Relaxed structures: Fm-3m TiN(100) on Fm-3m Na2S(111)

12 cells of TiN(100) on 6 of Na2S(111), with [011] along [10-1]; the film is strained by +4.2% and −2.7% in the plane and +0.0% along its normal. The learned potential PET-MAD placed the film on the substrate, for up to three pairs of terminations. DFT then relaxed up to 6 Å on each side of the interface, with the rest of the substrate held and the rest of the film rigid, and the same atoms of each slab alone.

The interface (72 N, 60 Na, 30 S and 72 Ti atoms), relaxed in r2SCAN+rVV10:
234
Lattice="-9.1583 0 0 2.2896 -11.8969 0 0 0 43.2" pbc="T T F"
Na -4.574 -10.575 6.751
Na 0.005 -10.575 6.751
Na -6.863 -6.609 6.751
Na -2.284 -6.609 6.751
Na -4.574 -2.644 6.751
Na 0.005 -2.644 6.751
S -6.861 -9.252 7.604
S -2.282 -9.252 7.604
S -4.571 -5.286 7.604
S 0.008 -5.286 7.604
S -6.861 -1.32 7.604
S -2.282 -1.32 7.604
Na -6.858 -11.891 8.581
Na -2.278 -11.891 8.581
Na -4.568 -7.925 8.581
Na 0.011 -7.925 8.581
Na -6.858 -3.96 8.581
Na -2.278 -3.96 8.581
Na -6.875 -9.257 10.433
Na -2.296 -9.257 10.433
Na -4.585 -5.291 10.433
Na -0.006 -5.291 10.433
Na -6.875 -1.325 10.433
Na -2.296 -1.325 10.433
S -4.579 -7.931 11.365
S 0 -7.931 11.365
S -6.869 -3.966 11.365
S -2.29 -3.966 11.365
S -4.579 0 11.365
S 0 0 11.365
Na -4.579 -10.575 12.3
Na 0 -10.575 12.3
Na -6.869 -6.609 12.3
Na -2.29 -6.609 12.3
Na -4.579 -2.644 12.3
Na 0 -2.644 12.3
Na -4.579 -7.931 14.169
Na 0 -7.931 14.169
Na -6.869 -3.966 14.169
Na -2.29 -3.966 14.169
Na -4.579 0 14.169
Na 0 0 14.169
S -4.579 -10.575 15.104
S 0 -10.575 15.104
S -6.869 -6.609 15.104
S -2.29 -6.609 15.104
S -4.579 -2.644 15.104
S 0 -2.644 15.104
Na -6.869 -9.253 16.039
Na -2.29 -9.253 16.039
Na -4.579 -5.287 16.039
Na 0 -5.287 16.039
Na -6.869 -1.322 16.039
Na -2.29 -1.322 16.039
Na -4.579 -10.575 17.908
Na 0 -10.575 17.908
Na -6.869 -6.609 17.908
Na -2.29 -6.609 17.908
Na -4.579 -2.644 17.908
Na 0 -2.644 17.908
S -6.869 -9.257 18.814
S -2.29 -9.257 18.81
S -4.58 -5.282 18.843
S 0.002 -5.277 18.847
S -6.869 -1.327 18.82
S -2.29 -1.326 18.82
Na -2.281 -11.895 19.729
Na -4.567 -7.926 19.736
Na -0.013 -7.927 19.73
Na -0.007 -0.015 19.723
Na -6.86 -3.969 19.773
Na -2.297 -3.958 19.767
Na -6.87 -9.278 21.555
Na -2.291 -9.274 21.595
Na -0.036 -5.255 21.634
Na -6.845 -1.317 21.567
Na -2.307 -1.34 21.598
Na -4.539 -5.261 21.651
S -2.288 -11.888 22.522
S -4.563 -7.954 22.509
S -0.015 -7.953 22.5
S -0.007 -0.029 22.518
S -6.842 -3.944 22.61
S -2.301 -3.925 22.6
Na -6.886 -6.639 23.148
Na -4.665 -10.619 23.323
Na 0.073 -10.634 23.328
Na -2.264 -6.652 23.345
Na 0.083 -2.566 23.311
Na -4.632 -2.54 23.356
N -5.434 -10.922 25.823
N 0.62 -10.919 25.815
N -7.974 -2.034 25.812
N -4.881 -2.03 25.813
N -1.842 -2.031 25.849
N -2.416 -10.921 25.895
N -5.291 -7.961 25.931
N -2.231 -7.952 25.858
N 0.853 -7.961 25.919
N -8.155 -5.021 25.881
N -5.098 -5.019 25.871
N -2.029 -5.026 25.899
Ti -6.577 -3.564 25.941
Ti -0.219 -0.519 25.945
Ti -6.875 -9.426 26.037
Ti -0.802 -9.421 26.042
Ti -3.415 -3.529 26.003
Ti -6.289 -0.521 26
Ti -3.293 -0.532 25.995
Ti -3.827 -9.419 26.054
Ti -6.708 -6.489 26.109
Ti -3.712 -6.505 26.062
Ti -0.561 -6.48 26.056
Ti -0.457 -3.552 26.054
Ti -5.473 -10.958 28.009
Ti -2.409 -10.943 28.027
Ti 0.641 -10.949 28.003
N -6.895 -9.461 28.006
N -3.843 -9.459 28.018
N -0.794 -9.459 28.01
Ti -2.219 -7.959 28.048
N -6.709 -6.482 28.047
N -3.667 -6.483 28.025
N -0.597 -6.479 28.024
Ti -8.132 -4.979 28.049
Ti -5.083 -4.968 28.032
Ti -2.052 -5.015 28.042
N -6.527 -3.507 27.966
N -3.459 -3.505 27.99
N -0.42 -3.509 28.011
Ti -7.947 -2.018 27.985
Ti -4.911 -2.046 27.99
Ti -1.836 -2.004 28.008
N -6.322 -0.537 27.977
N -3.278 -0.538 27.979
N -0.219 -0.534 27.959
Ti -5.277 -7.976 28.068
Ti 0.821 -7.985 28.06
N -5.468 -10.95 30.131
N -2.414 -10.947 30.14
N 0.641 -10.946 30.13
Ti -6.899 -9.465 30.096
Ti -3.845 -9.461 30.101
Ti -0.793 -9.46 30.094
N -2.224 -7.971 30.149
Ti -6.708 -6.48 30.113
Ti -3.654 -6.48 30.103
Ti -0.606 -6.485 30.105
N -8.14 -4.992 30.149
N -5.09 -4.993 30.142
N -2.035 -4.993 30.147
Ti -6.517 -3.502 30.081
Ti -3.469 -3.506 30.086
Ti -0.411 -3.502 30.093
N -7.948 -2.019 30.122
N -4.897 -2.021 30.124
N -1.844 -2.02 30.131
Ti -6.328 -0.539 30.077
Ti -3.271 -0.535 30.082
Ti -0.22 -0.535 30.073
N -5.276 -7.971 30.158
N 0.828 -7.973 30.154
Ti -5.47 -10.945 32.239
Ti -2.417 -10.945 32.239
Ti 0.636 -10.945 32.239
N -6.897 -9.457 32.21
N -3.844 -9.457 32.21
N -0.791 -9.457 32.21
Ti -5.279 -7.971 32.239
Ti -2.226 -7.971 32.239
Ti 0.827 -7.971 32.239
N -6.706 -6.482 32.21
N -3.653 -6.482 32.21
N -0.6 -6.482 32.21
Ti -8.141 -4.996 32.239
Ti -5.088 -4.996 32.239
Ti -2.035 -4.996 32.239
N -6.515 -3.508 32.21
N -3.463 -3.508 32.21
N -0.41 -3.508 32.21
Ti -7.95 -2.022 32.239
Ti -4.897 -2.022 32.239
Ti -1.845 -2.022 32.239
N -6.324 -0.534 32.21
N -3.272 -0.534 32.21
N -0.219 -0.534 32.21
N -5.465 -10.943 34.337
N -2.412 -10.943 34.337
N 0.641 -10.943 34.337
Ti -6.898 -9.456 34.316
Ti -3.845 -9.456 34.316
Ti -0.793 -9.456 34.316
N -5.274 -7.969 34.337
N -2.221 -7.969 34.337
N 0.832 -7.969 34.337
Ti -6.707 -6.482 34.316
Ti -3.655 -6.482 34.316
Ti -0.602 -6.482 34.316
N -8.136 -4.995 34.337
N -5.083 -4.995 34.337
N -2.03 -4.995 34.337
Ti -6.516 -3.508 34.316
Ti -3.464 -3.508 34.316
Ti -0.411 -3.508 34.316
N -7.945 -2.021 34.337
N -4.892 -2.021 34.337
N -1.839 -2.021 34.337
Ti -6.326 -0.534 34.316
Ti -3.273 -0.534 34.316
Ti -0.22 -0.534 34.316
Ti -5.466 -10.944 36.312
Ti -2.413 -10.944 36.312
Ti 0.64 -10.944 36.312
Ti -5.275 -7.97 36.312
Ti -2.222 -7.97 36.312
Ti 0.831 -7.97 36.312
Ti -8.137 -4.996 36.312
Ti -5.084 -4.996 36.312
Ti -2.031 -4.996 36.312
Ti -7.946 -2.022 36.312
Ti -4.893 -2.022 36.312
Ti -1.84 -2.022 36.312
N -6.892 -9.454 36.491
N -3.84 -9.454 36.491
N -0.787 -9.454 36.491
N -6.702 -6.479 36.491
N -3.649 -6.479 36.491
N -0.596 -6.479 36.491
N -6.511 -3.505 36.491
N -3.458 -3.505 36.491
N -0.405 -3.505 36.491
N -6.32 -0.531 36.491
N -3.267 -0.531 36.491
N -0.214 -0.531 36.491

The strained slab of Fm-3m TiN(100) alone (72 N and 72 Ti atoms), relaxed in r2SCAN+rVV10:
144
Lattice="-9.1583 0 0 2.2896 -11.8969 0 0 0 24" pbc="T T F"
N -5.465 -10.943 6.689
N -2.413 -10.943 6.689
N 0.64 -10.943 6.689
N -5.275 -7.968 6.689
N -2.222 -7.969 6.689
N 0.831 -7.968 6.689
N -8.137 -4.994 6.689
N -5.084 -4.994 6.689
N -2.031 -4.994 6.689
N -7.946 -2.02 6.689
N -4.893 -2.02 6.689
N -1.84 -2.02 6.689
Ti -6.897 -9.457 6.861
Ti -3.844 -9.456 6.862
Ti -0.792 -9.456 6.861
Ti -6.706 -6.482 6.862
Ti -3.654 -6.482 6.861
Ti -0.6 -6.481 6.861
Ti -6.516 -3.508 6.861
Ti -3.462 -3.507 6.861
Ti -0.41 -3.507 6.862
Ti -6.325 -0.534 6.861
Ti -3.271 -0.532 6.862
Ti -0.219 -0.534 6.861
N -6.897 -9.456 8.831
N -3.844 -9.455 8.831
N -0.791 -9.456 8.831
N -6.705 -6.481 8.831
N -3.653 -6.481 8.831
N -0.601 -6.482 8.831
N -6.516 -3.507 8.831
N -3.462 -3.507 8.831
N -0.409 -3.507 8.831
N -6.324 -0.533 8.831
N -3.272 -0.533 8.831
N -0.219 -0.533 8.831
Ti -5.466 -10.943 8.867
Ti -2.414 -10.943 8.867
Ti 0.64 -10.943 8.867
Ti -5.275 -7.969 8.867
Ti -2.221 -7.968 8.866
Ti 0.831 -7.968 8.867
Ti -8.138 -4.995 8.867
Ti -5.083 -4.993 8.867
Ti -2.031 -4.994 8.867
Ti -7.945 -2.019 8.867
Ti -4.893 -2.02 8.867
Ti -1.841 -2.021 8.867
Ti -6.897 -9.455 10.921
Ti -3.843 -9.455 10.921
Ti -0.791 -9.456 10.921
Ti -6.706 -6.481 10.921
Ti -3.653 -6.481 10.921
Ti -0.6 -6.481 10.922
Ti -6.514 -3.507 10.921
Ti -3.462 -3.507 10.921
Ti -0.409 -3.507 10.921
Ti -6.324 -0.533 10.921
Ti -3.271 -0.532 10.922
Ti -0.218 -0.533 10.921
N -5.466 -10.943 10.975
N -2.413 -10.943 10.975
N 0.641 -10.942 10.975
N -5.275 -7.968 10.975
N -2.221 -7.968 10.975
N 0.831 -7.969 10.975
N -8.136 -4.994 10.975
N -5.084 -4.994 10.975
N -2.031 -4.994 10.975
N -7.946 -2.02 10.975
N -4.893 -2.019 10.975
N -1.841 -2.02 10.975
N -6.895 -9.455 13.042
N -3.842 -9.455 13.042
N -0.789 -9.455 13.042
N -6.704 -6.48 13.042
N -3.651 -6.48 13.042
N -0.598 -6.48 13.042
N -6.513 -3.506 13.042
N -3.46 -3.506 13.042
N -0.407 -3.506 13.042
N -6.322 -0.532 13.042
N -3.269 -0.532 13.042
N -0.217 -0.532 13.042
Ti -5.467 -10.943 13.071
Ti -2.415 -10.943 13.071
Ti 0.638 -10.943 13.071
Ti -5.277 -7.968 13.071
Ti -2.224 -7.968 13.071
Ti 0.829 -7.968 13.071
Ti -8.139 -4.994 13.071
Ti -5.086 -4.994 13.071
Ti -2.033 -4.994 13.071
Ti -7.948 -2.02 13.071
Ti -4.895 -2.02 13.071
Ti -1.842 -2.02 13.071
Ti -6.896 -9.454 15.148
Ti -3.843 -9.454 15.148
Ti -0.79 -9.454 15.148
Ti -6.705 -6.48 15.148
Ti -3.652 -6.48 15.148
Ti -0.599 -6.48 15.148
Ti -6.514 -3.506 15.148
Ti -3.461 -3.506 15.148
Ti -0.409 -3.506 15.148
Ti -6.323 -0.532 15.148
Ti -3.271 -0.532 15.148
Ti -0.218 -0.532 15.148
N -5.462 -10.941 15.169
N -2.409 -10.941 15.169
N 0.643 -10.941 15.169
N -5.271 -7.967 15.169
N -2.219 -7.967 15.169
N 0.834 -7.967 15.169
N -8.133 -4.993 15.169
N -5.081 -4.993 15.169
N -2.028 -4.993 15.169
N -7.943 -2.019 15.169
N -4.89 -2.019 15.169
N -1.837 -2.019 15.169
Ti -5.463 -10.942 17.144
Ti -2.411 -10.942 17.144
Ti 0.642 -10.942 17.144
Ti -5.272 -7.968 17.144
Ti -2.22 -7.968 17.144
Ti 0.833 -7.968 17.144
Ti -8.134 -4.994 17.144
Ti -5.082 -4.994 17.144
Ti -2.029 -4.994 17.144
Ti -7.944 -2.019 17.144
Ti -4.891 -2.019 17.144
Ti -1.838 -2.019 17.144
N -6.89 -9.452 17.323
N -3.837 -9.452 17.323
N -0.784 -9.452 17.323
N -6.699 -6.477 17.323
N -3.646 -6.477 17.323
N -0.594 -6.477 17.323
N -6.508 -3.503 17.323
N -3.456 -3.503 17.323
N -0.403 -3.503 17.323
N -6.318 -0.529 17.323
N -3.265 -0.529 17.323
N -0.212 -0.529 17.323
